Relaxed point defects in InNb3O9 (P21)

Each is one defect in a periodic cell, named by the atoms that it adds and removes. Nearby atoms may have rearranged, and its site needn't be the most stable one. Unless it was free, the lattice is the bulk crystal's, which may come from another functional.

O in place of one In atom (In7Nb24O73, charge -1), loosely relaxed in r2SCAN:
104
Lattice="-0.1992 7.496 8.2629 0.1992 7.496 -8.2629 -10.1899 7.496 0.0517" pbc="T T T"
O -3.24 9.671 -7.269
O -0.654 8.608 -6.629
O -5.655 13.408 -6.401
Nb -2.194 9.32 -5.799
Nb -7.504 13.012 -5.659
O -7.895 14.857 -5.619
O -6.565 11.078 -5.355
O -1.431 11.031 -5.337
O -3.617 12.494 -4.356
O -3.671 9.595 -4.318
O -8.736 12.44 -4.278
O -8.823 17.274 -4.278
O -1.296 6.049 -3.877
O -1.355 8.483 -3.902
O -6.294 8.805 -3.871
O -6.241 13.32 -3.855
In -5.157 11.168 -3.69
In 0.009 3.543 -3.57
O -0.568 7.337 -3.648
In -0.036 11.275 -3.631
O -3.437 14.845 -2.914
O -3.538 7.343 -2.847
O -8.26 14.885 -2.769
O -1.911 11.012 -2.602
O -6.986 11.058 -2.538
Nb -7.738 13.141 -2.461
Nb -2.671 13.13 -2.519
Nb -2.818 5.609 -2.411
Nb -7.626 9.221 -2.449
Nb -2.732 9.265 -2.406
Nb -7.696 16.738 -2.404
O -9.403 9.686 -1.779
O -4.3 12.322 -1.811
O -9.426 12.373 -1.789
O -9.361 19.83 -1.804
O -4.383 9.681 -1.674
O -9.445 17.156 -1.718
O -1.684 5.896 -0.976
O -1.707 8.625 -0.982
O -1.619 13.349 -1.031
O -6.738 5.917 -0.912
O -6.784 8.636 -0.901
O -6.733 13.369 -0.912
O -6.767 16.235 -0.872
O -4.452 7.222 -0.15
O -9.536 14.71 -0.197
O -4.42 14.717 -0.226
Nb -0.075 5.177 -0.021
Nb -10.106 8.898 -0.006
Nb -0.017 12.642 -0.018
Nb -5.14 12.666 0.033
Nb -10.174 16.393 0.008
Nb -5.019 16.415 0.013
Nb -5.109 8.895 0.147
O -0.637 3.47 0.15
Nb -5.211 5.195 0.168
O -0.637 10.946 0.194
O -5.718 10.966 0.26
O -5.737 18.459 0.3
O -3.397 4.902 0.976
O -8.554 9.642 1.015
O -3.425 9.635 1.003
O -8.52 12.404 0.976
O -3.405 12.392 0.985
O -8.569 17.13 0.998
O -8.5 19.91 1.022
O -0.821 13.381 1.636
O -0.757 5.904 1.762
O -0.779 8.574 1.811
O -5.829 13.428 1.788
O -5.857 16.087 1.831
O -5.885 8.638 1.895
Nb -2.5 5.492 2.485
Nb -2.404 9.412 2.519
Nb -7.579 12.925 2.481
Nb -2.48 13.032 2.455
O -3.223 14.828 2.546
Nb -7.55 16.857 2.504
O -3.159 7.323 2.608
Nb -7.728 9.322 2.643
O -8.202 14.824 2.603
O -6.786 11.084 2.888
O -1.617 11.133 2.954
In -5.093 7.431 3.642
In -5.072 14.891 3.632
In -10.089 14.876 3.678
O -3.894 9.601 3.885
O -3.816 12.512 3.941
O -8.948 12.619 3.909
O -8.99 17.057 3.91
O -1.359 5.842 4.369
O -1.404 8.791 4.359
O -6.496 8.888 4.416
O -6.432 13.353 4.392
In -5.366 11.105 4.564
O -8.669 14.835 5.395
O -7.201 11.116 5.704
O -2.125 11.114 5.668
Nb -2.787 9.259 5.77
Nb -7.863 13.113 5.786
O -4.515 9.67 6.511
O -4.585 12.304 6.51
O -1.856 8.641 7.231
O -9.712 14.694 8.027

O in place of one In atom (In7Nb24O73, charge -3), loosely relaxed in r2SCAN:
104
Lattice="-0.1992 7.496 8.2629 0.1992 7.496 -8.2629 -10.1899 7.496 0.0517" pbc="T T T"
O -3.293 9.688 -7.336
O -0.697 8.607 -6.667
Nb -2.256 9.356 -5.863
O -2.911 7.348 -5.6
Nb -7.467 13.02 -5.639
O -7.867 14.871 -5.621
O -1.463 11.055 -5.424
O -6.532 11.079 -5.335
O -3.683 9.543 -4.364
O -3.64 12.421 -4.361
O -8.696 12.437 -4.284
O -8.702 17.287 -4.295
O -1.051 9.127 -4.002
O -1.277 5.567 -3.851
O -6.306 8.82 -3.865
O -6.226 13.335 -3.849
In -0.052 11.219 -3.667
In -0.042 3.645 -3.564
In -5.123 11.035 -3.605
O -0.967 7.998 -3.118
O -3.532 7.303 -2.888
O -3.47 14.762 -2.936
O -8.276 14.84 -2.77
O -1.945 11.064 -2.557
Nb -2.754 5.575 -2.508
Nb -7.694 9.172 -2.458
Nb -2.512 9.16 -2.503
O -6.993 11.045 -2.533
Nb -2.659 13.058 -2.501
Nb -7.772 16.657 -2.5
Nb -7.664 13.076 -2.419
O -9.444 9.711 -1.79
O -4.299 12.306 -1.765
O -9.384 12.377 -1.754
O -9.387 19.846 -1.829
O -4.309 9.624 -1.749
O -9.449 17.187 -1.71
O -1.688 5.887 -1.003
O -1.624 13.371 -1.014
O -6.746 5.936 -0.931
O -6.794 8.661 -0.919
O -6.697 13.354 -0.884
O -6.814 16.247 -0.911
O -1.8 8.785 -0.776
O -4.454 7.218 -0.179
O -9.584 14.731 -0.211
O -4.44 14.722 -0.208
Nb -0.101 5.205 -0.019
Nb -10.132 8.913 -0.001
Nb -5.019 8.942 -0.011
Nb -0.003 8.931 -0.031
Nb -5.098 16.416 -0.033
Nb -10.173 20.175 0.019
O -0.645 3.481 0.133
Nb -5.2 5.194 0.114
Nb -5.027 12.657 0.111
O -5.712 10.978 0.245
O -0.592 10.989 0.214
O -5.77 18.47 0.267
O -3.405 4.889 0.949
O -3.454 9.644 1.032
O -8.569 9.67 1.004
O -8.533 12.436 0.982
O -8.577 17.153 1.017
O -8.486 19.942 1.033
O -3.406 12.391 1.119
O -0.816 13.384 1.63
O -5.833 5.912 1.833
O -0.785 5.898 1.759
O -0.766 8.54 1.827
O -5.865 8.663 1.835
O -5.832 13.472 1.805
O -5.875 16.101 1.829
Nb -2.543 5.457 2.49
Nb -2.412 9.356 2.522
Nb -7.568 12.936 2.477
Nb -7.569 16.881 2.53
O -3.181 7.286 2.584
Nb -7.618 9.325 2.552
Nb -2.364 13.03 2.622
O -8.217 14.837 2.606
O -1.593 11.028 2.898
O -6.755 11.12 2.89
In -5.098 7.421 3.605
In -5.065 14.903 3.619
In -10.105 14.817 3.664
O -3.89 9.541 3.883
O -3.934 12.469 3.911
O -8.972 12.609 3.891
O -9.011 17.101 3.915
O -1.376 5.799 4.355
O -1.431 8.689 4.359
O -6.461 8.883 4.405
O -6.484 13.425 4.382
In -5.35 11.025 4.616
O -8.697 14.83 5.392
O -2.179 10.978 5.723
O -7.206 11.124 5.703
Nb -2.797 9.152 5.764
Nb -7.844 13.054 5.763
O -4.552 9.614 6.479
O -4.556 12.281 6.496
O -1.858 8.571 7.24
O -9.683 14.723 8.03

O in place of one In atom (In7Nb24O73, charge -5), loosely relaxed in r2SCAN:
104
Lattice="-0.1992 7.496 8.2629 0.1992 7.496 -8.2629 -10.1899 7.496 0.0517" pbc="T T T"
O -3.206 9.602 -7.105
O -0.645 8.892 -6.805
Nb -7.497 12.981 -5.628
O -7.879 14.835 -5.642
Nb -2.061 8.963 -5.512
O -1.491 11.061 -5.377
O -6.533 11.058 -5.334
O -1.124 7.337 -5.024
O -3.67 12.531 -4.361
O -3.717 9.546 -4.302
O -8.732 12.406 -4.3
O -8.756 17.27 -4.319
O -6.331 8.738 -3.877
O -6.238 13.299 -3.87
O -1.185 9.231 -3.679
In -0.079 3.557 -3.568
O -1.205 5.452 -3.646
In -5.106 11.125 -3.625
In -0.117 11.161 -3.649
O -3.324 7.35 -2.896
O -3.494 14.831 -2.938
O -8.256 14.856 -2.772
O -6.987 11.033 -2.563
Nb -7.66 9.202 -2.502
O -2.049 11.178 -2.452
Nb -2.647 13.122 -2.472
Nb -2.705 5.55 -2.399
Nb -2.661 9.269 -2.402
Nb -7.676 13.113 -2.402
Nb -7.613 16.672 -2.381
O -9.427 9.734 -1.853
O -9.403 19.768 -1.887
O -4.413 9.744 -1.77
O -9.374 12.386 -1.752
O -4.31 12.405 -1.753
O -9.368 17.124 -1.7
O -1.574 13.428 -1.023
O -6.787 5.912 -0.944
O -1.693 5.926 -0.887
O -1.706 8.639 -0.911
O -6.819 8.665 -0.938
O -6.704 13.343 -0.892
O -6.717 16.263 -0.866
O -4.508 7.277 -0.229
O -9.502 14.715 -0.196
O -4.438 14.745 -0.219
Nb -10.056 8.935 -0.068
O -0.596 3.509 0.034
Nb -0.058 5.226 -0.014
Nb -10.151 16.418 -0.006
Nb -10.156 20.145 0.011
Nb -5.211 5.255 0.117
Nb -5.116 9.002 0.086
O -0.584 10.927 0.094
Nb -4.857 16.507 0.14
Nb -4.934 12.731 0.172
O -5.654 11.009 0.256
O -5.7 18.498 0.286
O -3.417 4.939 0.939
O -8.492 9.638 0.992
O -3.408 9.645 0.951
O -8.518 12.369 0.983
O -8.559 17.158 1
O -8.457 19.894 1.012
O -3.388 12.489 1.174
O -0.82 13.206 1.521
O -5.847 5.925 1.835
O -0.745 5.928 1.783
O -5.848 8.648 1.84
O -0.762 8.595 1.799
O -5.89 13.469 1.805
O -5.915 16.09 1.827
O -3.5 14.818 2.424
Nb -2.474 5.33 2.488
Nb -2.432 9.376 2.501
Nb -7.595 12.899 2.482
Nb -7.558 16.85 2.502
O -3.116 7.306 2.604
Nb -7.681 9.293 2.632
O -8.25 14.808 2.604
Nb -2.266 13.222 2.77
O -6.747 11.084 2.893
O -1.645 11.075 2.911
In -5.048 7.353 3.573
In -10.152 14.849 3.635
In -5.106 14.838 3.69
O -3.9 9.622 3.88
O -8.975 12.555 3.888
O -8.999 17.072 3.899
O -3.891 12.609 3.951
O -1.373 5.844 4.373
O -6.457 8.828 4.385
O -1.403 8.791 4.356
O -6.49 13.352 4.398
In -5.325 11.124 4.592
O -8.722 14.814 5.373
O -7.177 11.11 5.684
Nb -2.83 9.163 5.778
O -2.238 10.993 5.82
Nb -7.926 13.068 5.758
O -4.584 12.333 6.488
O -4.527 9.667 6.553
O -1.81 8.566 7.188
O -9.669 14.697 8.009

O in place of one In atom (In7Nb24O73, charge -2, atomic moments summing to 0.9 μB), loosely relaxed in r2SCAN:
104
Lattice="-0.1992 7.496 8.2629 0.1992 7.496 -8.2629 -10.1899 7.496 0.0517" pbc="T T T"
O -3.272 9.706 -7.344
O -0.695 8.626 -6.639
Nb -2.286 9.349 -5.868
Nb -7.476 13.019 -5.657
O -7.869 14.876 -5.631
O -1.451 11.022 -5.372
O -6.543 11.086 -5.35
O -3.688 9.56 -4.369
O -3.64 12.438 -4.365
O -8.705 12.458 -4.29
O -8.763 17.282 -4.293
O -1.282 5.635 -3.856
O -6.304 8.82 -3.871
O -1.073 8.887 -3.915
O -6.226 13.332 -3.856
In -0.035 3.652 -3.566
In -5.14 11.066 -3.644
In -0.045 11.25 -3.648
O -0.852 7.846 -3.078
O -3.493 7.313 -2.924
O -3.462 14.765 -2.925
O -8.264 14.852 -2.777
O -1.934 11.001 -2.604
Nb -2.75 5.549 -2.496
Nb -7.693 9.183 -2.458
O -6.997 11.052 -2.549
Nb -2.661 13.055 -2.51
Nb -7.755 16.675 -2.468
Nb -2.639 9.144 -2.43
Nb -7.67 13.081 -2.426
O -9.441 9.713 -1.787
O -4.295 12.298 -1.776
O -9.389 12.382 -1.764
O -9.379 19.852 -1.818
O -4.314 9.659 -1.739
O -9.465 17.178 -1.728
O -1.687 5.89 -0.999
O -1.626 13.352 -1.024
O -6.736 5.94 -0.93
O -6.78 8.674 -0.924
O -6.691 13.366 -0.899
O -6.816 16.235 -0.896
O -1.769 8.768 -0.807
O -4.451 7.237 -0.188
O -9.576 14.735 -0.21
O -4.432 14.734 -0.21
Nb -0.095 5.207 -0.02
Nb -10.144 8.92 0.005
Nb -10.163 16.44 0.038
Nb -5.093 16.424 -0.037
Nb -10.18 20.178 0.025
O -0.649 3.488 0.139
Nb -5.191 5.206 0.12
Nb -5.076 8.927 0.087
Nb -5.04 12.667 0.093
O -5.704 10.981 0.247
O -0.596 10.987 0.215
O -5.75 18.479 0.259
O -3.397 4.896 0.954
O -3.441 9.642 1.016
O -8.57 9.672 1.003
O -8.526 12.435 0.97
O -8.559 17.164 1.007
O -8.481 19.942 1.017
O -3.402 12.399 1.088
O -0.804 13.393 1.638
O -5.833 5.92 1.835
O -0.771 5.897 1.768
O -0.761 8.549 1.824
O -5.828 13.467 1.801
O -5.863 16.109 1.823
O -5.873 8.654 1.851
Nb -2.526 5.457 2.49
Nb -2.409 9.358 2.518
Nb -7.572 12.937 2.469
Nb -7.561 16.877 2.532
O -3.174 7.285 2.587
Nb -7.677 9.328 2.58
Nb -2.376 13.021 2.586
O -8.212 14.84 2.602
O -3.117 14.847 2.645
O -1.6 11.042 2.913
O -6.775 11.107 2.887
In -5.095 7.416 3.62
In -5.075 14.892 3.6
In -10.101 14.821 3.669
O -3.893 9.536 3.877
O -3.918 12.464 3.906
O -8.964 12.622 3.89
O -9.007 17.102 3.911
O -1.372 5.798 4.36
O -1.433 8.693 4.357
O -6.482 8.895 4.406
O -6.476 13.409 4.379
In -5.353 11.028 4.604
O -8.689 14.837 5.391
O -2.17 10.999 5.709
O -7.217 11.124 5.691
Nb -2.794 9.158 5.757
Nb -7.844 13.071 5.77
O -4.551 9.625 6.471
O -4.562 12.294 6.487
O -1.871 8.585 7.246
O -9.702 14.731 8.035

O in place of one In atom (In7Nb24O73, charge -4, atomic moments summing to 0.9 μB), loosely relaxed in r2SCAN:
104
Lattice="-0.1992 7.496 8.2629 0.1992 7.496 -8.2629 -10.1899 7.496 0.0517" pbc="T T T"
O -3.226 9.63 -7.082
O -0.672 8.853 -6.823
Nb -7.504 12.98 -5.631
O -7.877 14.833 -5.639
Nb -2.051 9.055 -5.533
O -1.482 11.06 -5.356
O -6.549 11.057 -5.341
O -0.86 7.369 -5.143
O -3.664 12.539 -4.359
O -3.732 9.582 -4.301
O -8.738 12.417 -4.294
O -8.772 17.257 -4.306
O -6.331 8.73 -3.88
O -6.239 13.296 -3.864
O -1.227 5.574 -3.694
O -1.225 9.1 -3.705
In -0.065 3.582 -3.564
In -5.118 11.141 -3.643
In -0.106 11.134 -3.629
O -3.383 7.353 -2.885
O -3.48 14.836 -2.928
O -8.255 14.855 -2.761
O -6.988 11.036 -2.564
Nb -7.644 9.2 -2.511
O -2.016 11.145 -2.492
Nb -2.642 13.121 -2.483
Nb -2.741 5.563 -2.41
Nb -2.7 9.262 -2.401
Nb -7.673 13.112 -2.395
Nb -7.62 16.672 -2.373
O -9.425 9.73 -1.856
O -9.398 19.77 -1.876
O -4.429 9.744 -1.753
O -9.382 12.382 -1.758
O -4.289 12.394 -1.745
O -9.384 17.132 -1.703
O -1.576 13.411 -1.024
O -6.787 5.913 -0.94
O -1.699 5.916 -0.909
O -1.72 8.644 -0.918
O -6.831 8.669 -0.928
O -6.686 13.347 -0.892
O -6.707 16.261 -0.862
O -4.512 7.275 -0.216
O -9.514 14.709 -0.202
O -4.413 14.75 -0.175
Nb -10.043 8.935 -0.098
Nb -0.071 5.214 -0.022
Nb -10.164 16.405 -0.01
Nb -10.151 20.123 -0.017
O -0.609 3.497 0.051
Nb -5.218 5.252 0.127
Nb -5.129 8.991 0.098
O -0.608 10.93 0.121
Nb -4.867 16.509 0.137
Nb -4.941 12.723 0.175
O -5.657 11.013 0.27
O -5.711 18.499 0.291
O -3.416 4.94 0.946
O -8.517 9.636 1.003
O -3.417 9.642 0.962
O -8.522 12.375 0.972
O -8.568 17.148 0.993
O -8.476 19.893 1.015
O -3.389 12.475 1.197
O -0.826 13.245 1.517
O -5.852 5.923 1.843
O -0.75 5.923 1.776
O -0.769 8.59 1.797
O -5.88 13.468 1.819
O -5.905 16.084 1.835
O -5.859 8.647 1.851
Nb -2.478 5.364 2.487
Nb -2.429 9.375 2.502
Nb -7.606 12.895 2.479
Nb -7.564 16.846 2.496
O -3.122 7.308 2.603
Nb -7.695 9.29 2.637
O -8.251 14.804 2.603
O -3.378 14.829 2.553
Nb -2.251 13.171 2.747
O -6.763 11.079 2.89
O -1.632 11.085 2.925
In -5.054 7.359 3.587
In -10.146 14.853 3.646
In -5.112 14.83 3.662
O -3.9 9.614 3.876
O -8.974 12.548 3.891
O -3.891 12.58 3.945
O -8.997 17.069 3.898
O -1.37 5.845 4.371
O -6.464 8.834 4.395
O -1.406 8.788 4.35
O -6.486 13.349 4.396
In -5.337 11.111 4.579
O -8.72 14.811 5.382
O -7.184 11.106 5.685
Nb -2.821 9.177 5.769
O -2.206 11.025 5.766
Nb -7.909 13.068 5.752
O -4.592 12.328 6.489
O -4.509 9.677 6.558
O -1.812 8.578 7.182
O -9.685 14.695 8.024

Nb in place of one O atom (In8Nb25O71, charge +1), loosely relaxed in r2SCAN:
104
Lattice="-0.1992 7.496 8.2629 0.1992 7.496 -8.2629 -10.1899 7.496 0.0517" pbc="T T T"
O -3.223 9.61 -7.295
O -0.542 8.534 -6.5
Nb -2.185 9.281 -5.804
O -8.042 14.891 -5.816
Nb -7.271 12.806 -5.666
O -1.465 11.016 -5.358
O -6.535 11.067 -5.33
In -9.902 14.765 -4.657
O -3.671 9.488 -4.356
O -8.793 12.626 -4.396
O -8.803 17.187 -4.368
O -3.724 12.378 -4.331
O -6.328 13.464 -3.95
O -1.193 5.784 -3.872
O -1.181 8.671 -3.912
O -6.349 8.867 -3.798
In -0.048 3.721 -3.611
In -0.049 11.185 -3.648
In -5.15 10.873 -3.501
O -3.408 7.277 -2.867
O -3.484 14.762 -2.91
O -8.483 14.87 -2.923
O -1.937 11.018 -2.573
Nb -2.631 5.56 -2.487
Nb -2.481 9.15 -2.522
O -7.093 11.114 -2.548
Nb -2.717 13.051 -2.487
Nb -7.895 9.126 -2.395
Nb -7.708 13.061 -2.439
Nb -7.737 16.693 -2.436
O -9.596 9.839 -1.861
O -4.28 9.623 -1.768
O -4.353 12.281 -1.779
O -9.402 12.453 -1.757
O -9.437 19.867 -1.773
O -9.453 17.204 -1.733
O -1.633 13.417 -1.011
O -1.656 5.83 -0.945
O -1.653 8.625 -0.939
O -6.717 8.654 -0.908
O -6.734 13.431 -0.927
O -6.799 16.183 -0.932
O -6.781 6.045 -0.834
O -4.406 7.221 -0.183
O -4.463 14.719 -0.206
Nb -10.122 8.951 -0.083
O -9.506 14.734 -0.134
Nb -5.094 5.152 0.018
Nb -4.896 8.955 0.001
Nb -0.128 12.711 0.034
Nb -10.118 16.44 0.045
Nb -5.055 16.415 0.033
Nb -0.047 5.216 0.083
Nb -5.156 12.673 0.066
O -5.776 18.48 0.226
O -0.495 3.463 0.273
Nb -7.919 7.487 0.331
O -5.727 10.961 0.265
O -0.603 10.979 0.261
O -3.392 12.384 0.948
O -8.486 20.352 0.922
O -3.417 4.823 0.97
O -8.468 9.552 0.956
O -3.371 9.652 1.009
O -8.535 17.24 1.032
O -8.464 12.427 1.057
O -0.806 5.878 1.812
O -5.844 5.953 1.76
O -5.879 8.602 1.815
O -0.75 8.556 1.816
O -0.801 13.406 1.777
O -5.814 13.456 1.812
O -5.884 16.128 1.86
Nb -2.58 12.926 2.524
Nb -2.607 5.387 2.553
O -3.166 7.25 2.596
Nb -2.395 9.333 2.565
Nb -7.522 9.461 2.603
Nb -7.53 12.976 2.556
O -3.17 14.774 2.612
O -8.251 14.851 2.587
Nb -7.635 16.761 2.572
O -1.642 11.054 2.927
O -6.684 11.161 2.963
In -5.071 7.469 3.619
In -10.228 14.707 3.585
In -5.06 14.977 3.719
O -3.909 9.534 3.893
O -3.88 12.435 3.922
O -8.978 12.602 3.933
O -9.005 17.2 3.936
O -1.454 8.655 4.35
O -1.446 5.742 4.378
O -6.512 8.894 4.394
O -6.513 13.467 4.442
In -5.328 11.031 4.752
O -8.819 14.863 5.238
O -2.173 11.01 5.687
O -7.269 11.135 5.734
Nb -2.78 9.146 5.779
Nb -7.974 13.121 5.82
O -4.535 9.634 6.503
O -4.554 12.328 6.459
O -1.865 8.516 7.263

Nb in place of one O atom (In8Nb25O71, charge +3), loosely relaxed in r2SCAN:
104
Lattice="-0.1992 7.496 8.2629 0.1992 7.496 -8.2629 -10.1899 7.496 0.0517" pbc="T T T"
O -8.338 12.986 -7.356
O -3.208 9.614 -7.302
O -0.527 8.545 -6.532
Nb -2.184 9.286 -5.793
O -8.034 14.954 -5.731
Nb -7.323 12.79 -5.631
O -1.469 11.018 -5.374
O -6.523 11.092 -5.364
In -9.943 14.711 -4.688
O -3.656 9.478 -4.37
O -8.839 12.611 -4.416
O -3.72 12.362 -4.322
O -8.844 17.273 -4.329
O -6.333 13.478 -4.004
O -1.206 5.75 -3.858
O -1.172 8.651 -3.935
O -6.342 8.887 -3.819
In -0.076 3.694 -3.596
In -0.079 11.249 -3.624
In -5.133 10.849 -3.506
O -3.4 7.276 -2.871
O -3.47 14.752 -2.885
O -8.5 14.854 -2.938
O -1.916 11.008 -2.568
O -7.071 11.14 -2.584
Nb -2.657 5.56 -2.5
Nb -2.453 9.138 -2.515
Nb -2.723 13.042 -2.476
Nb -7.924 9.069 -2.414
Nb -7.692 12.998 -2.42
Nb -7.794 16.586 -2.407
O -4.221 9.646 -1.788
O -9.578 9.877 -1.847
O -4.361 12.28 -1.788
O -9.398 12.468 -1.756
O -9.446 17.22 -1.684
O -9.4 19.918 -1.713
O -6.653 8.735 -0.984
O -1.64 13.347 -0.986
O -1.674 5.782 -0.934
O -6.853 6.125 -0.936
O -1.622 8.585 -0.94
O -6.735 13.449 -0.93
O -6.797 16.181 -0.932
O -4.402 7.222 -0.215
O -4.455 14.73 -0.206
O -9.481 14.707 -0.118
Nb -5.134 5.172 -0.02
Nb -4.904 8.96 -0.035
Nb -10.13 9.058 -0.037
Nb -0.138 12.606 0.031
Nb -5.144 12.669 0.043
Nb -5.033 16.426 0.031
Nb -0.053 5.275 0.086
Nb -10.12 16.411 0.083
O -5.794 18.495 0.192
O -0.399 3.46 0.307
O -0.667 10.921 0.3
O -5.718 10.971 0.264
Nb -7.616 7.54 0.498
O -8.369 9.511 0.917
O -3.401 12.37 0.943
O -3.517 4.847 1.002
O -3.389 9.642 1.036
O -8.454 12.424 1.049
O -8.551 17.258 1.042
O -6.066 6.079 1.561
O -6.034 8.597 1.736
O -0.829 5.876 1.802
O -0.753 8.521 1.827
O -0.813 13.387 1.767
O -5.81 13.484 1.788
O -5.89 16.135 1.855
Nb -2.587 12.91 2.513
Nb -7.507 13.026 2.504
Nb -2.628 5.385 2.554
O -3.22 7.237 2.608
Nb -2.396 9.315 2.556
O -3.158 14.76 2.605
O -8.286 14.867 2.616
Nb -7.622 16.772 2.571
Nb -7.602 9.557 2.689
O -1.658 11.032 2.941
O -6.667 11.2 2.983
In -5.095 7.507 3.645
In -10.21 14.699 3.66
In -5.038 15.007 3.701
O -3.91 9.474 3.912
O -3.877 12.414 3.93
O -8.963 12.616 3.938
O -8.995 17.199 3.95
O -1.443 5.739 4.379
O -1.443 8.646 4.366
O -6.535 8.934 4.383
O -6.496 13.514 4.408
In -5.272 10.964 4.747
O -8.805 14.822 5.361
O -2.191 10.977 5.715
O -7.237 11.114 5.727
Nb -7.861 12.958 5.717
Nb -2.742 9.119 5.806
O -4.596 12.328 6.433
O -4.505 9.619 6.507
O -1.746 8.436 7.24

Nb in place of one O atom (In8Nb25O71, charge +5), loosely relaxed in r2SCAN:
104
Lattice="-0.1992 7.496 8.2629 0.1992 7.496 -8.2629 -10.1899 7.496 0.0517" pbc="T T T"
O -3.244 9.635 -7.32
O -0.577 8.608 -6.501
Nb -2.286 9.343 -5.775
O -8.008 14.768 -5.727
Nb -7.375 12.674 -5.585
O -1.492 11.068 -5.358
O -6.481 10.986 -5.325
In -9.946 14.832 -4.7
O -3.705 9.544 -4.374
O -8.828 12.462 -4.352
O -8.879 17.154 -4.389
O -3.686 12.521 -4.329
O -1.168 5.851 -3.886
O -1.207 8.733 -3.918
O -6.321 13.337 -3.941
O -6.329 8.731 -3.845
In -0.075 3.558 -3.581
In -5.062 11.053 -3.55
In -0.087 11.197 -3.639
O -3.41 7.311 -2.873
O -8.532 14.833 -2.939
O -3.432 14.81 -2.882
O -7.017 11.075 -2.572
O -1.962 11.053 -2.571
Nb -2.571 5.598 -2.542
Nb -7.681 9.237 -2.499
Nb -2.496 9.156 -2.538
Nb -2.646 13.096 -2.45
Nb -7.773 13.109 -2.435
Nb -7.751 16.694 -2.41
O -4.32 9.67 -1.835
O -4.311 12.336 -1.78
O -9.406 9.7 -1.689
O -9.413 12.359 -1.741
O -9.45 17.191 -1.713
O -9.388 19.837 -1.712
O -1.55 13.455 -0.986
O -1.649 5.888 -0.943
O -6.797 5.983 -0.891
O -6.819 8.57 -0.889
O -1.666 8.634 -0.938
O -6.762 13.402 -0.948
O -6.815 16.141 -0.939
O -4.515 7.254 -0.195
O -4.469 14.712 -0.226
Nb -4.878 9.037 -0.085
O -9.459 14.754 -0.147
Nb -0.106 1.866 0.026
Nb -5.039 5.111 -0.042
Nb -0.006 5.473 0.048
Nb -0.008 9 0.047
Nb -0.088 12.628 0.023
Nb -5.151 12.672 0.037
Nb -5.057 16.41 -0.002
O -5.747 10.952 0.205
O -5.769 18.47 0.218
O -0.697 3.574 0.267
O -0.693 10.938 0.281
Nb -7.399 7.275 0.592
O -8.5 9.238 0.915
O -3.404 12.396 0.941
O -8.481 20.279 0.92
O -3.454 4.884 1.026
O -3.435 9.661 1.028
O -8.536 12.296 1.045
O -8.555 17.23 1.049
O -6.042 6.006 1.637
O -6.059 8.541 1.686
O -0.749 13.438 1.749
O -0.771 5.958 1.792
O -0.781 8.577 1.819
O -5.867 13.431 1.778
O -5.881 16.053 1.835
Nb -7.584 12.964 2.493
Nb -2.521 12.953 2.469
Nb -7.564 16.714 2.516
Nb -2.533 5.461 2.55
O -3.184 7.313 2.625
Nb -2.45 9.358 2.582
O -8.297 14.809 2.618
O -3.137 14.808 2.588
Nb -7.586 9.47 2.661
O -6.706 11.12 2.909
O -1.666 11.077 2.931
In -5.074 7.399 3.671
In -5.023 14.856 3.678
In -10.167 14.853 3.763
O -3.95 9.56 3.916
O -3.852 12.531 3.894
O -8.952 12.543 3.956
O -8.985 17.069 3.981
O -6.593 8.79 4.305
O -1.385 5.811 4.391
O -1.43 8.788 4.385
O -6.471 13.346 4.391
In -5.297 11.13 4.674
O -8.731 14.805 5.461
O -2.175 11.044 5.701
O -7.225 11.053 5.683
Nb -7.934 13.051 5.726
Nb -2.811 9.164 5.824
O -4.523 12.339 6.43
O -4.546 9.653 6.504
O -1.785 8.584 7.275
